Relaxed structures from a DFT study of the etch step (*O)Si(OH)3 + H2O(g) + NH3(g) → *OH + NH3(g) + Si(OH)4(g) (H2O breaking the last Si-O back bond, with NH3 as the proton's relay; once the site has reacted with 2 H2O) on α-cristobalite SiO2(101) with 4.9 single silanols per nm²

They can include metastable forms, forms that only their symmetry keeps from distorting, and reference structures, such as a clean host or a free molecule. Many lattices were held, and may come from another functional. Learned potentials proposed many of the starting structures, and made any amorphous part.

A slab (25 H, 1 N, 67 O and 32 Si atoms), relaxed in r2SCAN+rVV10 with the first 40 atoms held:
125
Lattice="12.8567 0 0 -2.0524 12.6918 0 0 0 25" pbc="T T F"
H 7.08 2.814 6
H 3.353 5.987 6
H -0.375 9.16 6
H 8.755 12.333 6
H 1.73 0.184 6.474
H 10.859 3.357 6.474
H 7.132 6.53 6.474
H 3.405 9.703 6.474
O 5.86 1.102 7.332
O 2.133 4.275 7.332
O 11.262 7.448 7.332
O 7.535 10.621 7.332
Si 6.589 2.542 7.355
Si 2.862 5.715 7.355
Si -0.866 8.888 7.355
Si 8.264 12.061 7.355
Si 2.254 0.295 7.843
O 9.267 0.518 7.774
Si 11.383 3.467 7.843
O 5.539 3.691 7.774
Si 7.656 6.64 7.843
O 1.812 6.864 7.774
Si 3.929 9.813 7.843
O 10.941 10.037 7.774
O 0 2.816 7.898
O 9.129 5.989 7.898
O 5.402 9.162 7.898
O 1.675 12.335 7.898
Si 5.232 0.017 8.345
O 2.383 1.84 8.29
Si 1.505 3.19 8.345
O 11.512 5.013 8.29
Si 10.634 6.363 8.345
O 7.785 8.186 8.29
Si 6.907 9.536 8.345
O 4.058 11.358 8.29
O 7.806 2.577 8.414
O 4.078 5.75 8.414
O 0.351 8.923 8.414
O 9.481 12.096 8.414
Si 9.111 1.72 8.848
Si 5.379 4.893 8.847
Si 1.65 8.06 8.846
Si 10.777 11.24 8.848
O 10.407 2.683 8.864
O 6.681 5.848 8.866
O 2.95 9.021 8.867
O -0.771 12.189 8.866
O 1.533 3.92 9.774
O 10.673 7.013 9.821
O 6.925 10.161 9.833
O 5.198 0.578 9.884
O 8.962 1.136 10.342
O 5.207 4.287 10.337
O 1.449 7.417 10.314
O 10.545 10.674 10.34
O 0.279 2.161 11.2
Si 0.893 3.657 11.219
O 9.192 5.375 11.229
O 5.456 8.499 11.249
Si 9.993 6.784 11.259
Si 6.244 9.916 11.278
Si 4.512 0.47 11.351
O 1.66 11.754 11.478
O 3.488 1.722 11.572
O -0.223 4.775 11.561
O 8.995 8.001 11.59
O 5.18 11.074 11.662
Si 9.532 1.379 11.84
Si 1.944 7.628 11.839
Si 5.709 4.515 11.857
Si 11.066 10.857 11.86
H 5.582 11.934 11.921
O 11.031 0.812 11.993
O -0.358 10.135 12.024
O 7.176 3.897 12.127
O 3.41 7.003 12.084
O 2.074 9.21 12.14
O 9.601 2.954 12.211
O 5.829 6.082 12.215
O -1.559 12.411 12.247
Si 12.568 1.134 12.324
O 2.071 3.832 12.307
Si 8.721 4.296 12.344
O 11.139 6.781 12.404
Si 4.943 7.429 12.357
O 7.406 9.924 12.404
Si 1.161 10.517 12.393
O 5.59 0.598 12.554
Si 3.306 2.872 12.715
Si -0.403 5.894 12.725
O 8.567 0.512 12.792
O 4.663 3.759 12.84
O 0.884 6.872 12.806
Si 8.75 9.109 12.751
O 9.998 10.135 12.837
H 4.463 10.906 13.389
H 8.145 0.884 13.606
O -0.091 1.832 13.784
O 8.934 4.949 13.832
O 5.075 8.041 13.853
O 1.27 10.847 13.995
Si 5.789 0.174 14.122
H 0.829 1.877 14.099
O -0.751 5.156 14.138
O 2.839 2.289 14.15
H 9.851 4.933 14.151
H 5.956 8.299 14.152
O 8.446 8.377 14.173
O 4.032 11.265 14.187
H -0.367 4.282 14.283
H 8.906 7.549 14.348
H 2.137 10.55 14.329
H 3.451 1.665 14.612
O 6.96 1.108 14.709
H 5.477 4.626 14.838
H 1.729 12.391 14.853
O 4.431 0.413 15.015
H 7.036 5.103 14.96
N 6.207 4.87 15.502
H 6.874 1.647 15.571
H 5.9 5.715 15.972
H 6.532 3.482 16.386
O 6.692 2.557 16.771
H 7.454 2.623 17.353

A slab (25 H, 1 N, 67 O and 32 Si atoms), relaxed in r2SCAN+rVV10 with the first 40 atoms held:
125
Lattice="12.8567 0 0 -2.0524 12.6918 0 0 0 25" pbc="T T F"
H 7.08 2.814 6
H 3.353 5.987 6
H -0.375 9.16 6
H 8.755 12.333 6
H 1.73 0.184 6.474
H 10.859 3.357 6.474
H 7.132 6.53 6.474
H 3.405 9.703 6.474
O 5.86 1.102 7.332
O 2.133 4.275 7.332
O 11.262 7.448 7.332
O 7.535 10.621 7.332
Si 6.589 2.542 7.355
Si 2.862 5.715 7.355
Si -0.866 8.888 7.355
Si 8.264 12.061 7.355
Si 2.254 0.295 7.843
O 9.267 0.518 7.774
Si 11.383 3.467 7.843
O 5.539 3.691 7.774
Si 7.656 6.64 7.843
O 1.812 6.864 7.774
Si 3.929 9.813 7.843
O 10.941 10.037 7.774
O 0 2.816 7.898
O 9.129 5.989 7.898
O 5.402 9.162 7.898
O 1.675 12.335 7.898
Si 5.232 0.017 8.345
O 2.383 1.84 8.29
Si 1.505 3.19 8.345
O 11.512 5.013 8.29
Si 10.634 6.363 8.345
O 7.785 8.186 8.29
Si 6.907 9.536 8.345
O 4.058 11.358 8.29
O 7.806 2.577 8.414
O 4.078 5.75 8.414
O 0.351 8.923 8.414
O 9.481 12.096 8.414
Si 9.114 1.723 8.842
Si 10.769 11.24 8.84
O 10.408 2.687 8.864
Si 5.378 4.891 8.853
O 6.682 5.846 8.867
Si 1.652 8.065 8.858
O 2.955 9.02 8.867
O -0.771 12.179 8.871
O 1.523 3.9 9.783
O 10.666 6.993 9.829
O 6.947 10.147 9.833
O 5.232 0.563 9.893
O 8.991 1.136 10.334
O 5.196 4.292 10.343
O 10.434 10.678 10.314
O 1.471 7.508 10.368
O 0.342 2.061 11.198
Si 0.926 3.574 11.235
O 9.245 5.268 11.216
Si 4.507 0.368 11.337
Si 10.007 6.697 11.266
O 5.563 8.384 11.259
Si 6.281 9.843 11.264
O 1.706 11.615 11.318
O 3.449 1.588 11.545
O -0.212 4.661 11.611
O 8.969 7.878 11.625
O 5.228 11.034 11.558
Si 9.57 1.319 11.833
O -0.387 10.031 11.78
Si 11.031 10.761 11.803
Si 5.694 4.427 11.877
Si 1.929 7.647 11.917
O 11.075 0.77 12.006
O 7.185 3.84 12.085
O 3.419 7.075 12.142
Si 12.62 1.054 12.335
O 9.599 2.871 12.288
O 2.12 3.735 12.3
Si 8.726 4.225 12.349
O 5.77 5.977 12.327
Si 1.058 10.518 12.316
O -1.547 12.293 12.282
H 6.059 12.427 12.299
O 11.161 6.703 12.398
Si 4.978 7.384 12.396
O 1.973 9.195 12.404
O 7.441 9.884 12.395
H 4.714 10.907 12.398
O 5.484 0.443 12.633
Si 3.32 2.721 12.717
Si -0.392 5.808 12.747
O 8.604 0.438 12.781
O 4.689 3.589 12.823
O 0.901 6.776 12.815
Si 8.748 9.016 12.758
O 10.032 10.004 12.824
O -0.002 1.734 13.793
O 8.898 4.917 13.823
O 0.858 11.173 13.81
H 0.141 11.825 13.813
O 5.185 8.039 13.876
O 4.138 11.076 13.883
H 0.932 1.82 14.076
O 2.872 2.04 14.103
H 6.106 8.169 14.147
H 7.751 0.912 14.23
H 9.8 4.88 14.178
O -0.755 5.109 14.173
O 8.407 8.307 14.186
Si 3.759 12.661 14.167
H 8.766 7.423 14.329
H -0.354 4.252 14.36
H 4.267 10.44 14.592
O 6.97 0.877 14.814
H 3.379 2.313 14.963
H 5.497 5.438 15.033
H 1.836 12.146 15.042
H 6.792 4.452 15.119
O 4.639 0.021 15.28
N 5.951 4.738 15.614
H 4.859 3.399 15.963
O 4.183 2.687 16.163
H 4.674 1.86 16.263
H 6.259 5.215 16.455

A slab (18 H, 63 O and 31 Si atoms), relaxed in r2SCAN+rVV10 with the first 40 atoms held:
112
Lattice="12.8567 0 0 -2.0524 12.6918 0 0 0 25" pbc="T T F"
H 7.08 2.814 6
H 3.353 5.987 6
H -0.375 9.16 6
H 8.755 12.333 6
H 1.73 0.184 6.474
H 10.859 3.357 6.474
H 7.132 6.53 6.474
H 3.405 9.703 6.474
O 5.86 1.102 7.332
O 2.133 4.275 7.332
O 11.262 7.448 7.332
O 7.535 10.621 7.332
Si 6.589 2.542 7.355
Si 2.862 5.715 7.355
Si -0.866 8.888 7.355
Si 8.264 12.061 7.355
Si 2.254 0.295 7.843
O 9.267 0.518 7.774
Si 11.383 3.467 7.843
O 5.539 3.691 7.774
Si 7.656 6.64 7.843
O 1.812 6.864 7.774
Si 3.929 9.813 7.843
O 10.941 10.037 7.774
O 0 2.816 7.898
O 9.129 5.989 7.898
O 5.402 9.162 7.898
O 1.675 12.335 7.898
Si 5.232 0.017 8.345
O 2.383 1.84 8.29
Si 1.505 3.19 8.345
O 11.512 5.013 8.29
Si 10.634 6.363 8.345
O 7.785 8.186 8.29
Si 6.907 9.536 8.345
O 4.058 11.358 8.29
O 7.806 2.577 8.414
O 4.078 5.75 8.414
O 0.351 8.923 8.414
O 9.481 12.096 8.414
Si 9.109 1.722 8.845
Si 5.38 4.892 8.849
Si 10.775 11.238 8.848
O 10.408 2.679 8.864
O 6.68 5.849 8.866
Si 1.65 8.066 8.857
O 2.956 9.02 8.868
O -0.771 12.186 8.868
O 5.274 0.625 9.846
O 1.532 3.811 9.835
O 10.668 6.998 9.825
O 6.907 10.154 9.838
O 8.93 1.142 10.335
O 5.195 4.296 10.338
O 10.513 10.67 10.335
O 1.451 7.506 10.36
O 0.086 2.105 11.225
O 9.203 5.307 11.205
Si 4.573 0.433 11.287
Si 0.854 3.532 11.269
Si 9.991 6.723 11.258
O 5.524 8.407 11.269
Si 6.273 9.84 11.286
O 1.803 11.668 11.325
O 3.444 1.595 11.485
O -0.17 4.735 11.604
O 8.967 7.919 11.6
O 5.229 11.038 11.666
Si 11.061 10.816 11.848
Si 9.417 1.35 11.864
Si 5.679 4.462 11.874
Si 1.927 7.677 11.901
O -0.322 10.172 11.927
O 10.876 0.688 12.082
O 7.158 3.856 12.105
O 3.398 7.047 12.103
H 4.411 10.796 12.116
O 9.563 2.91 12.259
O 5.771 6.01 12.307
O 2.043 9.237 12.33
O -1.648 12.372 12.287
Si 12.417 1.059 12.357
O 1.989 3.535 12.429
Si 8.698 4.27 12.353
O 11.144 6.728 12.392
Si 4.943 7.391 12.403
O 7.457 9.917 12.383
Si 1.172 10.601 12.377
O 5.57 0.586 12.545
H 6.518 0.812 12.512
H 6.039 12.412 12.568
Si 3.336 2.676 12.691
Si -0.391 5.865 12.747
O 8.307 0.643 12.814
O 4.625 3.644 12.791
O 0.879 6.863 12.828
Si 8.764 9.04 12.754
O 10.049 10.023 12.83
O -0.255 1.757 13.822
O 8.9 4.976 13.809
O 5.086 8.065 13.867
O 1.225 11.191 13.883
H 1.035 12.128 14.005
O 3.103 1.901 14.116
H 9.798 4.922 14.17
O -0.737 5.144 14.167
H 5.976 8.196 14.219
O 8.429 8.323 14.173
H 0.598 1.627 14.252
H -0.37 4.265 14.313
H 8.729 7.414 14.293
H 3.891 1.787 14.657

A slab (18 H, 63 O and 31 Si atoms), relaxed in r2SCAN+rVV10 with the first 40 atoms held:
112
Lattice="12.8567 0 0 -2.0524 12.6918 0 0 0 25" pbc="T T F"
H 7.08 2.814 6
H 3.353 5.987 6
H -0.375 9.16 6
H 8.755 12.333 6
H 1.73 0.184 6.474
H 10.859 3.357 6.474
H 7.132 6.53 6.474
H 3.405 9.703 6.474
O 5.86 1.102 7.332
O 2.133 4.275 7.332
O 11.262 7.448 7.332
O 7.535 10.621 7.332
Si 6.589 2.542 7.355
Si 2.862 5.715 7.355
Si -0.866 8.888 7.355
Si 8.264 12.061 7.355
Si 2.254 0.295 7.843
O 9.267 0.518 7.774
Si 11.383 3.467 7.843
O 5.539 3.691 7.774
Si 7.656 6.64 7.843
O 1.812 6.864 7.774
Si 3.929 9.813 7.843
O 10.941 10.037 7.774
O 0 2.816 7.898
O 9.129 5.989 7.898
O 5.402 9.162 7.898
O 1.675 12.335 7.898
Si 5.232 0.017 8.345
O 2.383 1.84 8.29
Si 1.505 3.19 8.345
O 11.512 5.013 8.29
Si 10.634 6.363 8.345
O 7.785 8.186 8.29
Si 6.907 9.536 8.345
O 4.058 11.358 8.29
O 7.806 2.577 8.414
O 4.078 5.75 8.414
O 0.351 8.923 8.414
O 9.481 12.096 8.414
Si 9.111 1.723 8.848
Si 10.776 11.238 8.848
O 10.408 2.683 8.862
Si 5.378 4.892 8.851
O 6.68 5.849 8.865
Si 1.65 8.065 8.853
O 2.954 9.021 8.869
O -0.772 12.186 8.868
O 5.262 0.617 9.85
O 1.525 3.834 9.822
O 10.667 7 9.824
O 6.906 10.15 9.841
O 8.957 1.153 10.345
O 5.186 4.302 10.342
O 10.525 10.655 10.332
O 1.444 7.499 10.352
O 0.091 2.14 11.227
O 9.158 5.343 11.2
Si 4.543 0.45 11.286
Si 0.846 3.575 11.257
Si 9.97 6.745 11.25
O 5.485 8.432 11.272
Si 6.253 9.856 11.285
O 1.739 11.701 11.332
O 3.45 1.642 11.467
O -0.191 4.772 11.579
O 8.96 7.958 11.574
O 5.228 11.078 11.634
Si 9.419 1.391 11.881
Si 5.651 4.473 11.884
Si 1.908 7.683 11.893
Si 11.035 10.835 11.854
O -0.356 10.171 12
O 10.881 0.756 12.148
O 7.132 3.873 12.12
O 3.373 7.055 12.123
H 4.424 10.88 12.126
O -1.666 12.394 12.248
O 9.548 2.957 12.258
O 5.748 6.026 12.303
O 2.026 9.25 12.303
Si 12.438 1.1 12.372
O 1.992 3.623 12.401
Si 8.669 4.305 12.354
O 11.111 6.741 12.398
Si 4.921 7.406 12.406
O 7.422 9.917 12.398
Si 1.152 10.613 12.371
H 6.451 0.876 12.544
H 6.003 12.471 12.525
O 5.541 0.529 12.552
Si 3.297 2.705 12.688
Si -0.416 5.884 12.739
O 8.293 0.685 12.812
O 4.603 3.655 12.802
O 0.844 6.897 12.827
Si 8.742 9.053 12.751
O 10.009 10.059 12.836
O -0.153 1.777 13.831
O 8.875 5.025 13.805
O 1.261 11.311 13.84
O 5.071 8.079 13.872
H 0.766 1.733 14.139
O 2.949 1.935 14.082
H 9.769 4.954 14.171
O -0.746 5.152 14.156
H 8.692 7.377 14.235
H 5.965 8.2 14.216
O 8.433 8.305 14.16
H 3.454 1.134 14.271
H -0.369 4.276 14.303
H 1.082 10.765 14.61
